Relaxed structures: Ccce AuSn4(001) on P-1 In4Sn3O12(001)

3 cells of AuSn4(001) on 3 of In4Sn3O12(001), with [100] along [010]; the film is strained by +3.3% and −4.1% in the plane and +0.9% along its normal. The learned potential PET-MAD placed the film on the substrate, for up to three pairs of terminations. DFT then relaxed up to 6 Å on each side of the interface, with the rest of the substrate held and the rest of the film rigid, and the same atoms of each slab alone.

The interface (12 Au, 48 In, 144 O and 84 Sn atoms), relaxed in r2SCAN+rVV10:
288
Lattice="-1.011 6.1835 0 -18.5328 0 0 0 0 50.4" pbc="T T F"
O -14.085 5.146 6.91
O -7.908 5.146 6.91
O -1.73 5.146 6.91
O -16.726 0.513 7.165
O -10.549 0.513 7.165
O -4.371 0.513 7.165
In -15.814 5.996 7.298
In -9.637 5.996 7.298
In -3.459 5.996 7.298
O -14.627 2.102 7.711
O -8.449 2.102 7.711
O -2.271 2.102 7.711
Sn -16.611 2.302 8.086
Sn -10.434 2.302 8.086
Sn -4.256 2.302 8.086
O -17.064 4.237 8.237
O -10.886 4.237 8.237
O -4.708 4.237 8.237
In -19.048 5.463 8.527
In -12.871 5.463 8.527
In -6.693 5.463 8.527
O -18.165 1.51 9.107
O -11.987 1.51 9.107
O -5.81 1.51 9.107
O -15.236 6.157 9.38
O -9.058 6.157 9.38
O -2.88 6.157 9.38
Sn -13.88 1.959 9.625
Sn -7.702 1.959 9.625
Sn -1.524 1.959 9.625
O -13.543 3.924 9.979
O -7.365 3.924 9.979
O -1.187 3.924 9.979
O -15.862 2.463 10.086
O -9.685 2.463 10.086
O -3.507 2.463 10.086
In -16.191 4.613 10.381
In -10.014 4.613 10.381
In -3.836 4.613 10.381
O -18.021 5.729 10.596
O -11.844 5.729 10.596
O -5.666 5.729 10.596
In -17.218 1.469 11.448
In -11.041 1.469 11.448
In -4.863 1.469 11.448
O -13.195 1.75 11.558
O -7.017 1.75 11.558
O -0.84 1.75 11.558
Sn -19.153 4.428 11.92
Sn -12.976 4.428 11.92
Sn -6.798 4.428 11.92
O -14.972 5.096 12.04
O -8.795 5.096 12.04
O -2.617 5.096 12.04
O -17.311 3.585 12.086
O -11.133 3.585 12.086
O -4.955 3.585 12.086
O -15.67 1.538 13.037
O -9.492 1.538 13.037
O -3.315 1.538 13.037
O -18.008 0.026 13.083
O -11.831 0.026 13.083
O -5.653 0.026 13.083
Sn -13.838 0.689 13.185
Sn -7.66 0.689 13.185
Sn -1.483 0.689 13.185
O -13.608 3.447 13.631
O -7.43 3.447 13.631
O -1.252 3.447 13.631
In -15.781 3.617 13.695
In -9.603 3.617 13.695
In -3.426 3.617 13.695
O -16.004 5.559 14.465
O -9.826 5.559 14.465
O -3.649 5.559 14.465
In -16.854 0.572 14.777
In -10.676 0.572 14.777
In -4.499 0.572 14.777
O -17.126 2.712 15.042
O -10.948 2.712 15.042
O -4.77 2.712 15.042
O -13.227 1.214 15.111
O -7.05 1.214 15.111
O -0.872 1.214 15.111
Sn -19.035 3.192 15.552
Sn -12.858 3.192 15.552
Sn -6.68 3.192 15.552
O -18.809 5.202 15.93
O -12.632 5.202 15.93
O -6.454 5.202 15.93
O -14.793 3.563 16.176
O -8.615 3.563 16.176
O -2.437 3.563 16.176
In -14.988 5.768 16.365
In -8.811 5.768 16.365
In -2.633 5.768 16.365
O -15.82 0.825 16.685
O -9.643 0.825 16.685
O -3.465 0.825 16.685
O -18.218 2.927 17.437
O -12.04 2.927 17.437
O -5.862 2.927 17.437
Sn -16.13 2.673 17.491
Sn -9.952 2.673 17.491
Sn -3.774 2.673 17.491
In -18.114 5.586 17.973
In -11.936 5.586 17.973
In -5.759 5.586 17.973
O -13.005 0.025 18.154
O -6.827 0.025 18.154
O -0.65 0.025 18.154
O -16.225 4.69 18.15
O -10.047 4.69 18.15
O -3.869 4.69 18.15
O -16.882 1.329 19.047
O -10.704 1.329 19.047
O -4.527 1.329 19.047
O -14.673 2.848 19.051
O -8.496 2.848 19.051
O -2.318 2.848 19.051
In -12.784 1.951 19.228
In -6.606 1.951 19.228
In -0.429 1.951 19.228
Sn -14.768 4.865 19.711
Sn -8.591 4.865 19.711
Sn -2.413 4.865 19.711
O -18.858 4.611 19.764
O -12.68 4.611 19.764
O -6.503 4.611 19.764
O -14.066 0.529 20.517
O -7.889 0.529 20.517
O -1.711 0.529 20.517
In -15.909 1.77 20.836
In -9.732 1.77 20.836
In -3.554 1.77 20.836
O -16.105 3.975 21.025
O -9.928 3.975 21.025
O -3.75 3.975 21.025
O -18.266 2.336 21.271
O -12.088 2.336 21.271
O -5.911 2.336 21.271
Sn -18.04 4.346 21.65
Sn -11.863 4.346 21.65
Sn -5.685 4.346 21.65
O -16.66 0.14 22.09
O -10.482 0.14 22.09
O -4.304 0.14 22.09
O -13.772 4.826 22.159
O -7.595 4.826 22.159
O -1.417 4.826 22.159
In -13.033 0.782 22.424
In -6.855 0.782 22.424
In -0.678 0.782 22.424
O -14.894 1.979 22.736
O -8.716 1.979 22.736
O -2.539 1.979 22.736
In -15.117 3.92 23.506
In -8.939 3.92 23.506
In -2.761 3.92 23.506
O -17.29 4.09 23.57
O -11.112 4.09 23.57
O -4.935 4.09 23.57
Sn -16.049 0.665 24.016
Sn -9.871 0.665 24.016
Sn -3.694 0.665 24.016
O -18.056 1.328 24.118
O -11.879 1.328 24.118
O -5.701 1.328 24.118
O -15.228 6 24.164
O -9.05 6 24.164
O -2.873 6 24.164
O -3.576 2.431 25.15
O -1.253 3.972 25.133
O -15.938 2.448 25.178
O -9.762 2.441 25.167
Sn -17.955 3.106 25.246
O -13.621 4 25.175
O -7.437 3.952 25.174
Sn -11.775 3.125 25.26
Sn -5.586 3.096 25.254
O -5.316 5.788 25.648
O -11.491 5.817 25.66
O -17.715 5.89 25.689
In -7.497 6.026 25.783
In -1.365 6.042 25.778
In -13.682 6.084 25.779
O -12.923 1.842 26.55
O -6.714 1.773 26.548
O -0.57 1.808 26.531
In -2.443 2.945 26.843
In -8.593 2.913 26.855
In -14.798 2.976 26.86
O -11.121 3.628 27.19
O -4.919 3.563 27.191
O -17.374 3.689 27.171
O -2.652 5.094 27.222
O -15.102 5.252 27.208
O -8.857 5.144 27.267
Sn -4.582 5.543 27.562
Sn -10.818 5.604 27.598
Sn -17.048 5.685 27.602
O -3.385 1.345 27.931
O -9.573 1.397 27.995
O -12.723 6.001 28.034
O -15.828 1.505 28.092
O -6.481 5.88 28.069
O -18.962 6.039 28.145
In -18.071 2.056 28.437
In -5.676 1.966 28.49
In -11.84 2.064 28.494
O -1.529 3.115 28.804
O -7.651 3.181 28.772
O -13.886 3.377 28.752
Sn -14.246 5.325 29.208
Sn -7.96 5.138 29.267
Sn -1.649 5.066 29.513
O -16.36 5.324 29.542
O -10.137 5.438 29.628
O -3.842 5.429 29.607
O -13.214 1.067 29.754
O -6.873 0.872 29.869
In -2.667 1.584 29.948
In -8.812 1.627 30.062
In -14.977 2.083 30.128
O -0.708 0.94 30.189
O -10.687 2.636 30.2
O -4.45 2.589 30.176
O -17.184 2.723 30.271
Sn -17.605 4.697 31.078
Sn -10.719 4.324 31.344
Sn -4.673 4.308 31.251
Sn -17.84 1.29 31.79
Sn -7.592 4.001 31.937
Sn -13.528 4.869 31.885
Au -8.144 1.413 32.843
Au -14.884 2.691 32.807
Au -2.718 5.052 32.948
Sn -3.298 1.146 33.35
Sn -12.868 1.005 33.645
Sn -0.864 3.121 33.597
Sn -10.315 2.773 34.044
Sn -16.695 4.545 33.981
Sn -7.072 5.945 34.026
Sn -10.535 5.935 34.752
Sn -0.243 0.145 34.926
Sn -13.164 4.289 34.885
Sn -16.134 1.54 34.973
Sn -6.711 2.56 35.024
Sn -4.091 3.756 35.021
Au -2.106 1.972 35.982
Au -8.736 4.152 36.025
Au -15.051 6.108 36.016
Sn -6.347 0.202 37.11
Sn -9.884 1.731 37.115
Sn -12.862 2.263 37.11
Sn -16.399 3.792 37.115
Sn -0.844 4.324 37.11
Sn -4.381 5.853 37.115
Sn -15.896 0.701 38.189
Sn -0.34 1.233 38.187
Sn -3.878 2.762 38.189
Sn -6.854 3.294 38.187
Sn -10.392 4.823 38.189
Sn -13.369 5.356 38.187
Au -8.119 0.966 39.276
Au -14.633 3.027 39.276
Au -2.615 5.089 39.276
Sn -3.564 0.599 40.34
Sn -12.681 1.325 40.328
Sn -10.079 2.66 40.34
Sn -0.662 3.386 40.328
Sn -16.593 4.721 40.34
Sn -7.177 5.447 40.328
Sn -0.139 0.163 41.549
Sn -16.108 1.762 41.549
Sn -6.653 2.224 41.549
Sn -4.089 3.824 41.549
Sn -13.168 4.285 41.549
Sn -10.604 5.885 41.549
Au -2.115 1.993 42.266
Au -8.629 4.054 42.266
Au -15.144 6.116 42.266
Sn -9.772 1.915 43.516
Sn -12.947 2.058 43.492
Sn -16.286 3.976 43.516
Sn -0.929 4.119 43.492
Sn -4.268 6.038 43.516
Sn -7.443 6.181 43.492

The strained slab of Ccce AuSn4(001) alone (12 Au and 48 Sn atoms), relaxed in r2SCAN+rVV10:
60
Lattice="-1.011 6.1835 0 -18.5328 0 0 0 0 25.6" pbc="T T F"
Sn -15.301 0.745 6.825
Sn -7.436 3.303 6.836
Sn -10.183 5.059 6.901
Sn -13.581 5.174 6.896
Sn -18.468 0.791 7.103
Sn -4.266 3.242 7.107
Au -8.146 1.038 8.193
Au -14.615 3.012 8.19
Au -2.612 5.113 8.177
Sn -3.511 0.868 8.787
Sn -0.703 3.171 8.775
Sn -12.653 1.161 8.952
Sn -10.107 2.89 8.952
Sn -16.616 4.833 8.964
Sn -7.155 5.407 8.97
Sn -16.073 1.639 10.109
Sn -6.679 2.42 10.102
Sn -13.199 4.452 10.126
Sn -10.571 5.782 10.13
Sn -0.145 0.277 10.192
Sn -4.071 3.773 10.196
Au -2.107 2.025 11.134
Au -8.627 4.092 11.246
Au -15.14 6.143 11.244
Sn -6.35 0.231 12.306
Sn -9.887 1.76 12.311
Sn -12.865 2.292 12.306
Sn -16.402 3.821 12.311
Sn -0.847 4.353 12.306
Sn -4.383 5.882 12.311
Sn -15.899 0.73 13.385
Sn -0.342 1.262 13.384
Sn -3.881 2.791 13.385
Sn -6.857 3.323 13.384
Sn -10.395 4.852 13.385
Sn -13.372 5.385 13.384
Au -8.121 0.995 14.472
Au -14.636 3.056 14.472
Au -2.618 5.118 14.472
Sn -3.567 0.627 15.536
Sn -12.684 1.354 15.525
Sn -10.081 2.689 15.536
Sn -0.665 3.415 15.525
Sn -16.596 4.75 15.536
Sn -7.18 5.476 15.525
Sn -0.141 0.192 16.745
Sn -16.11 1.791 16.745
Sn -6.656 2.253 16.745
Sn -4.092 3.853 16.745
Sn -13.171 4.314 16.745
Sn -10.607 5.914 16.745
Au -2.118 2.022 17.462
Au -8.632 4.083 17.462
Au -15.147 6.145 17.462
Sn -6.435 0.026 18.689
Sn -9.775 1.944 18.713
Sn -12.95 2.087 18.689
Sn -16.289 4.005 18.713
Sn -0.932 4.148 18.689
Sn -4.271 6.067 18.713

The interface (12 Au, 48 In, 144 O and 84 Sn atoms), relaxed in r2SCAN+rVV10:
288
Lattice="-1.011 6.1835 0 -18.5328 0 0 0 0 51.2" pbc="T T F"
O -14.425 0.141 6.891
O -8.247 0.141 6.891
O -2.07 0.141 6.891
Sn -14.339 1.909 7.637
Sn -8.162 1.909 7.637
Sn -1.984 1.909 7.637
O -16.223 2.599 7.665
O -10.046 2.599 7.665
O -3.868 2.599 7.665
O -13.736 3.777 7.787
O -7.559 3.777 7.787
O -1.381 3.777 7.787
In -16.134 4.721 8.068
In -9.957 4.721 8.068
In -3.779 4.721 8.068
O -17.976 5.727 8.447
O -11.799 5.727 8.447
O -5.621 5.727 8.447
In -17.233 1.475 9.231
In -11.055 1.475 9.231
In -4.878 1.475 9.231
O -13.203 1.602 9.272
O -7.025 1.602 9.272
O -0.847 1.602 9.272
Sn -19.132 4.452 9.629
Sn -12.955 4.452 9.629
Sn -6.777 4.452 9.629
O -14.973 5.099 9.797
O -8.795 5.099 9.797
O -2.618 5.099 9.797
O -17.338 3.542 9.892
O -11.161 3.542 9.892
O -4.983 3.542 9.892
O -15.638 1.539 10.749
O -9.461 1.539 10.749
O -3.283 1.539 10.749
O -18.009 0.039 10.858
O -11.831 0.039 10.858
O -5.654 0.039 10.858
Sn -13.833 0.647 10.984
Sn -7.656 0.647 10.984
Sn -1.478 0.647 10.984
O -13.619 3.483 11.382
O -7.441 3.483 11.382
O -1.264 3.483 11.382
In -15.784 3.615 11.438
In -9.606 3.615 11.438
In -3.429 3.615 11.438
O -16.017 5.556 12.232
O -9.839 5.556 12.232
O -3.661 5.556 12.232
In -16.854 0.572 12.537
In -10.676 0.572 12.537
In -4.499 0.572 12.537
O -17.126 2.712 12.802
O -10.948 2.712 12.802
O -4.77 2.712 12.802
O -13.227 1.214 12.871
O -7.05 1.214 12.871
O -0.872 1.214 12.871
Sn -19.035 3.192 13.311
Sn -12.858 3.192 13.311
Sn -6.68 3.192 13.311
O -18.809 5.202 13.69
O -12.632 5.202 13.69
O -6.454 5.202 13.69
O -14.793 3.563 13.936
O -8.615 3.563 13.936
O -2.437 3.563 13.936
In -14.988 5.768 14.125
In -8.811 5.768 14.125
In -2.633 5.768 14.125
O -15.82 0.825 14.444
O -9.643 0.825 14.444
O -3.465 0.825 14.444
O -18.218 2.927 15.197
O -12.04 2.927 15.197
O -5.862 2.927 15.197
Sn -16.13 2.673 15.25
Sn -9.952 2.673 15.25
Sn -3.774 2.673 15.25
In -18.114 5.586 15.733
In -11.936 5.586 15.733
In -5.759 5.586 15.733
O -13.005 0.025 15.914
O -6.827 0.025 15.914
O -0.65 0.025 15.914
O -16.225 4.69 15.91
O -10.047 4.69 15.91
O -3.869 4.69 15.91
O -16.882 1.329 16.807
O -10.704 1.329 16.807
O -4.527 1.329 16.807
O -14.673 2.848 16.811
O -8.496 2.848 16.811
O -2.318 2.848 16.811
In -12.784 1.951 16.988
In -6.606 1.951 16.988
In -0.429 1.951 16.988
O -18.858 4.611 17.524
O -12.68 4.611 17.524
O -6.503 4.611 17.524
Sn -14.768 4.865 17.47
Sn -8.591 4.865 17.47
Sn -2.413 4.865 17.47
O -14.066 0.529 18.276
O -7.889 0.529 18.276
O -1.711 0.529 18.276
In -15.909 1.77 18.596
In -9.732 1.77 18.596
In -3.554 1.77 18.596
O -16.105 3.975 18.785
O -9.928 3.975 18.785
O -3.75 3.975 18.785
O -18.266 2.336 19.031
O -12.088 2.336 19.031
O -5.911 2.336 19.031
Sn -18.04 4.346 19.409
Sn -11.863 4.346 19.409
Sn -5.685 4.346 19.409
O -16.66 0.14 19.85
O -10.482 0.14 19.85
O -4.304 0.14 19.85
O -13.772 4.826 19.919
O -7.595 4.826 19.919
O -1.417 4.826 19.919
In -13.033 0.782 20.184
In -6.855 0.782 20.184
In -0.678 0.782 20.184
O -14.894 1.979 20.496
O -8.716 1.979 20.496
O -2.539 1.979 20.496
In -15.117 3.92 21.266
In -8.939 3.92 21.266
In -2.761 3.92 21.266
O -17.29 4.09 21.33
O -11.112 4.09 21.33
O -4.935 4.09 21.33
Sn -16.049 0.665 21.776
Sn -9.871 0.665 21.776
Sn -3.694 0.665 21.776
O -18.056 1.328 21.878
O -11.879 1.328 21.878
O -5.701 1.328 21.878
O -15.228 6 21.924
O -9.05 6 21.924
O -2.873 6 21.924
O -15.925 2.441 22.921
O -9.748 2.441 22.921
O -3.57 2.441 22.921
O -13.587 3.953 22.875
O -7.41 3.953 22.875
O -1.232 3.953 22.875
Sn -17.933 3.104 23.023
Sn -11.755 3.104 23.023
Sn -5.578 3.104 23.023
O -17.703 5.862 23.469
O -11.525 5.862 23.469
O -5.347 5.862 23.469
In -13.698 6.032 23.533
In -7.521 6.032 23.533
In -1.343 6.032 23.533
O -12.91 1.79 24.303
O -6.733 1.79 24.303
O -0.555 1.79 24.303
In -14.771 2.986 24.615
In -8.593 2.986 24.615
In -2.416 2.986 24.615
O -17.322 3.628 24.949
O -11.144 3.628 24.949
O -4.967 3.628 24.949
O -15.043 5.126 24.88
O -8.865 5.126 24.88
O -2.688 5.126 24.88
Sn -10.753 5.633 25.344
Sn -16.97 5.595 25.386
Sn -4.618 5.614 25.386
O -15.654 1.376 25.787
O -9.537 1.447 25.806
O -3.356 1.425 25.832
O -18.907 5.995 25.95
O -12.683 5.998 25.914
In -11.877 2.031 26.148
O -6.549 6.004 26.076
In -18.099 1.996 26.171
In -5.719 2.024 26.189
O -13.854 3.25 26.611
O -7.598 3.21 26.578
O -1.424 3.195 26.59
Sn -14.066 5.176 27.105
Sn -1.725 5.087 27.221
O -3.768 5.161 27.206
O -10 5.289 27.203
Sn -7.946 5.07 27.316
O -16.1 5.151 27.322
O -13.122 0.983 27.781
In -15.037 1.779 27.854
In -8.905 1.855 27.911
In -2.704 1.862 27.926
O -17.089 2.301 27.946
O -10.979 2.565 27.932
O -0.853 0.869 28.004
O -4.798 2.506 28.014
O -7.04 0.888 28.093
O -18.8 5.142 28.648
O -6.515 5.134 28.842
O -12.976 5.104 28.858
O -8.782 3.829 28.997
In -10.86 4.54 29.006
In -16.984 4.2 29.052
In -4.531 4.508 29.069
O -2.572 3.734 29.173
Sn -17.881 0.943 29.437
Sn -5.446 1.104 29.411
Sn -11.716 1.258 29.383
O -9.848 0.528 29.451
O -3.482 0.56 29.491
O -15.842 0.507 29.628
O -15.105 3.204 29.656
O -18.11 2.807 30.316
O -11.493 3.012 30.425
O -5.693 2.943 30.55
O -13.218 0.722 30.612
In -7.474 4.275 30.632
In -14.017 4.758 30.81
In -1.325 3.898 30.861
O -6.084 0.278 31.124
O -19.481 6.059 31.067
Sn -15.005 1.599 31.258
Sn -11.904 3.666 32.402
Sn -2.631 1.563 32.468
Sn -5.621 1.806 32.527
Sn -18.265 6.062 32.818
Sn -9.04 3.785 32.892
Sn -15.595 4.282 33.433
Au -1.365 3.869 33.644
Au -13.58 2.001 33.779
Au -8.044 6.002 34.166
Sn -13.011 5.925 34.432
Sn -17.712 2.295 34.592
Sn -3.295 5.697 34.602
Sn -9.132 1.489 34.714
Sn -6.042 4.149 34.703
Sn -14.94 0.44 35.655
Sn -2.79 2.499 35.659
Sn -5.435 1.159 35.945
Sn -12.241 3.108 35.923
Sn -9.6 4.418 35.95
Sn -18.577 5.177 35.869
Au -0.964 0.734 36.887
Au -7.495 2.806 36.866
Au -14.066 4.94 36.962
Sn -8.743 0.462 37.984
Sn -11.721 0.994 37.98
Sn -15.258 2.523 37.984
Sn -18.235 3.055 37.98
Sn -3.24 4.584 37.984
Sn -6.217 5.116 37.98
Sn -2.736 1.493 39.058
Sn -5.713 2.025 39.057
Sn -9.251 3.554 39.058
Sn -12.227 4.087 39.057
Sn -15.766 5.615 39.058
Sn -18.742 6.148 39.057
Au -13.492 1.758 40.145
Au -1.474 3.82 40.145
Au -7.988 5.881 40.145
Sn -11.539 0.056 41.198
Sn -8.937 1.391 41.209
Sn -18.054 2.117 41.198
Sn -15.452 3.452 41.209
Sn -6.036 4.178 41.198
Sn -3.434 5.513 41.209
Sn -14.966 0.494 42.418
Sn -5.512 0.955 42.419
Sn -2.948 2.555 42.418
Sn -12.027 3.016 42.419
Sn -9.463 4.616 42.418
Sn -18.541 5.078 42.419
Au -0.974 0.724 43.135
Au -7.488 2.786 43.135
Au -14.003 4.847 43.135
Sn -8.631 0.646 44.386
Sn -11.806 0.789 44.362
Sn -15.145 2.708 44.386
Sn -18.32 2.85 44.362
Sn -3.127 4.769 44.386
Sn -6.302 4.912 44.362

The interface (12 Au, 48 In, 144 O and 84 Sn atoms), relaxed in r2SCAN+rVV10:
288
Lattice="-1.011 6.1835 0 -18.5328 0 0 0 0 50.4" pbc="T T F"
O -18.312 0.258 6.763
O -12.134 0.258 6.763
O -5.957 0.258 6.763
O -15.645 1.635 6.895
O -9.467 1.635 6.895
O -3.29 1.635 6.895
Sn -13.79 1.059 7.298
Sn -7.613 1.059 7.298
Sn -1.435 1.059 7.298
O -13.53 3.173 7.495
O -7.353 3.173 7.495
O -1.175 3.173 7.495
In -15.594 3.551 7.802
In -9.416 3.551 7.802
In -3.239 3.551 7.802
O -15.94 5.561 8.104
O -9.763 5.561 8.104
O -3.585 5.561 8.104
In -16.949 0.534 8.338
In -10.771 0.534 8.338
In -4.594 0.534 8.338
O -17.125 2.676 8.896
O -10.947 2.676 8.896
O -4.769 2.676 8.896
O -13.232 1.22 9.266
O -7.054 1.22 9.266
O -0.876 1.22 9.266
Sn -18.988 3.22 9.427
Sn -12.81 3.22 9.427
Sn -6.633 3.22 9.427
O -18.734 5.202 9.664
O -12.556 5.202 9.664
O -6.379 5.202 9.664
O -14.814 3.621 9.985
O -8.636 3.621 9.985
O -2.459 3.621 9.985
In -15.119 5.779 10.244
In -8.941 5.779 10.244
In -2.764 5.779 10.244
O -15.896 0.814 10.434
O -9.719 0.814 10.434
O -3.541 0.814 10.434
Sn -16.14 2.646 11.304
Sn -9.963 2.646 11.304
Sn -3.785 2.646 11.304
O -18.208 3.021 11.316
O -12.031 3.021 11.316
O -5.853 3.021 11.316
In -18.137 5.579 11.745
In -11.96 5.579 11.745
In -5.782 5.579 11.745
O -13.005 0.025 11.962
O -6.827 0.025 11.962
O -0.65 0.025 11.962
O -16.225 4.69 11.958
O -10.047 4.69 11.958
O -3.869 4.69 11.958
O -16.882 1.329 12.855
O -10.704 1.329 12.855
O -4.527 1.329 12.855
O -14.673 2.848 12.859
O -8.496 2.848 12.859
O -2.318 2.848 12.859
In -12.784 1.951 13.036
In -6.606 1.951 13.036
In -0.429 1.951 13.036
Sn -14.768 4.865 13.518
Sn -8.591 4.865 13.518
Sn -2.413 4.865 13.518
O -18.858 4.611 13.572
O -12.68 4.611 13.572
O -6.503 4.611 13.572
O -14.066 0.529 14.325
O -7.889 0.529 14.325
O -1.711 0.529 14.325
In -15.909 1.77 14.644
In -9.732 1.77 14.644
In -3.554 1.77 14.644
O -16.105 3.975 14.833
O -9.928 3.975 14.833
O -3.75 3.975 14.833
O -18.266 2.336 15.079
O -12.088 2.336 15.079
O -5.911 2.336 15.079
Sn -18.04 4.346 15.458
Sn -11.863 4.346 15.458
Sn -5.685 4.346 15.458
O -16.66 0.14 15.898
O -10.482 0.14 15.898
O -4.304 0.14 15.898
O -13.772 4.826 15.967
O -7.595 4.826 15.967
O -1.417 4.826 15.967
In -13.033 0.782 16.232
In -6.855 0.782 16.232
In -0.678 0.782 16.232
O -14.894 1.979 16.544
O -8.716 1.979 16.544
O -2.539 1.979 16.544
In -15.117 3.92 17.314
In -8.939 3.92 17.314
In -2.761 3.92 17.314
O -17.29 4.09 17.378
O -11.112 4.09 17.378
O -4.935 4.09 17.378
Sn -16.049 0.665 17.824
Sn -9.871 0.665 17.824
Sn -3.694 0.665 17.824
O -18.056 1.328 17.926
O -11.879 1.328 17.926
O -5.701 1.328 17.926
O -15.228 6 17.972
O -9.05 6 17.972
O -2.873 6 17.972
O -13.587 3.953 18.924
O -7.41 3.953 18.924
O -1.232 3.953 18.924
O -15.925 2.441 18.969
O -9.748 2.441 18.969
O -3.57 2.441 18.969
Sn -17.933 3.104 19.071
Sn -11.755 3.104 19.071
Sn -5.578 3.104 19.071
O -17.703 5.862 19.517
O -11.525 5.862 19.517
O -5.347 5.862 19.517
In -13.698 6.032 19.581
In -7.521 6.032 19.581
In -1.343 6.032 19.581
O -12.91 1.79 20.351
O -6.733 1.79 20.351
O -0.555 1.79 20.351
In -14.771 2.986 20.663
In -8.593 2.986 20.663
In -2.416 2.986 20.663
O -15.043 5.126 20.928
O -8.865 5.126 20.928
O -2.688 5.126 20.928
O -17.322 3.628 20.997
O -11.144 3.628 20.997
O -4.967 3.628 20.997
Sn -16.953 5.607 21.438
Sn -10.775 5.607 21.438
Sn -4.597 5.607 21.438
O -15.716 1.433 21.816
O -9.538 1.433 21.816
O -3.36 1.433 21.816
O -18.887 5.978 22.062
O -12.71 5.978 22.062
O -6.532 5.978 22.062
In -18.072 1.999 22.251
In -11.895 1.999 22.251
In -5.717 1.999 22.251
O -13.738 3.239 22.571
O -7.56 3.239 22.571
O -1.382 3.239 22.571
O -16.135 5.342 23.323
O -9.957 5.342 23.323
O -3.78 5.342 23.323
Sn -14.047 5.087 23.377
Sn -7.869 5.087 23.377
Sn -1.692 5.087 23.377
In -15.02 1.818 23.859
In -8.843 1.818 23.859
In -2.665 1.818 23.859
O -13.131 0.921 24.036
O -6.953 0.921 24.036
O -0.776 0.921 24.036
O -17.1 2.44 24.04
O -10.922 2.44 24.04
O -4.745 2.44 24.04
O -14.825 3.732 24.924
O -8.621 3.738 24.929
O -2.471 3.734 24.941
O -6.409 5.246 24.919
O -18.819 5.248 24.99
O -12.621 5.233 24.961
In -4.542 4.34 25.107
In -16.913 4.352 25.08
In -10.716 4.352 25.08
O -9.556 0.749 25.524
O -15.748 0.752 25.54
Sn -17.856 1.078 25.636
Sn -11.648 1.056 25.601
Sn -5.532 1.078 25.566
O -3.462 0.882 25.676
O -18.208 2.92 26.431
O -12.033 2.893 26.404
O -5.841 2.9 26.448
In -13.864 4.071 26.721
In -1.504 4.131 26.729
In -7.677 4.153 26.738
O -13.054 0.134 26.936
O -6.841 0.147 26.862
O -0.763 0.179 26.966
O -16.224 4.692 27.129
O -10.053 4.703 27.121
O -3.946 4.74 27.173
Sn -15.012 0.504 27.431
Sn -8.764 0.519 27.401
Sn -2.71 0.555 27.542
O -16.942 0.93 27.765
O -10.705 0.918 27.769
O -14.729 2.474 27.913
O -8.539 2.502 27.86
O -2.421 2.585 28.003
O -4.576 0.937 28.188
In -17.022 3.144 28.333
In -10.951 3.135 28.288
In -4.803 3.147 28.336
O -12.974 4.279 28.706
O -19.075 4.353 28.667
O -6.853 4.291 28.758
In -12.172 0.112 29.026
In -18.325 0.165 29.133
O -8.114 0.432 29.403
O -14.39 0.397 29.455
O -1.926 0.431 29.505
In -5.9 0.024 29.627
O -12.08 2.046 29.716
O -18.188 2.132 29.781
Sn -7.953 2.797 29.839
Sn -13.993 2.717 29.912
Sn -1.507 2.905 29.88
O -9.782 3.84 29.924
O -5.941 2.152 30.029
O -15.79 3.794 30.005
O -4.02 4.01 30.163
Sn -9.971 5.532 30.997
Sn -4.141 5.907 31.04
Sn -15.975 5.473 31.174
Sn -4.537 2.5 31.582
Sn -12.838 5.662 31.918
Sn -18.825 5.742 31.969
Au -13.619 1.729 32.506
Au -7.745 5.827 32.498
Au -1.653 3.304 32.552
Sn -8.214 2.11 32.755
Sn -15.299 3.583 33.623
Sn -18.006 1.986 33.669
Sn -6 4.027 33.679
Sn -3.205 5.306 33.827
Sn -10.86 1.337 33.965
Sn -12.064 3.951 34.081
Sn -5.507 0.884 34.749
Sn -9.2 4.58 34.692
Sn -14.538 0.442 34.809
Sn -2.794 2.224 34.798
Sn -18.133 5.184 34.786
Au -0.688 0.609 35.863
Au -7.324 2.728 35.907
Au -13.844 4.719 35.976
Sn -8.524 0.358 36.947
Sn -11.502 0.89 36.942
Sn -15.039 2.419 36.947
Sn -18.017 2.951 36.942
Sn -3.021 4.48 36.947
Sn -5.998 5.012 36.942
Sn -2.518 1.389 38.021
Sn -5.494 1.921 38.019
Sn -9.033 3.45 38.021
Sn -12.009 3.982 38.019
Sn -15.547 5.511 38.021
Sn -18.524 6.044 38.019
Au -13.274 1.654 39.108
Au -1.255 3.716 39.108
Au -7.77 5.777 39.108
Sn -8.719 1.287 40.172
Sn -17.835 2.013 40.16
Sn -15.233 3.348 40.172
Sn -5.817 4.074 40.16
Sn -3.215 5.409 40.172
Sn -12.332 6.135 40.16
Sn -14.748 0.389 41.38
Sn -5.294 0.851 41.381
Sn -2.73 2.451 41.38
Sn -11.808 2.912 41.381
Sn -9.244 4.512 41.38
Sn -18.323 4.973 41.381
Au -0.755 0.62 42.097
Au -7.27 2.682 42.097
Au -13.784 4.743 42.097
Sn -8.412 0.542 43.348
Sn -11.587 0.685 43.324
Sn -14.927 2.603 43.348
Sn -18.102 2.746 43.324
Sn -2.908 4.665 43.348
Sn -6.084 4.808 43.324
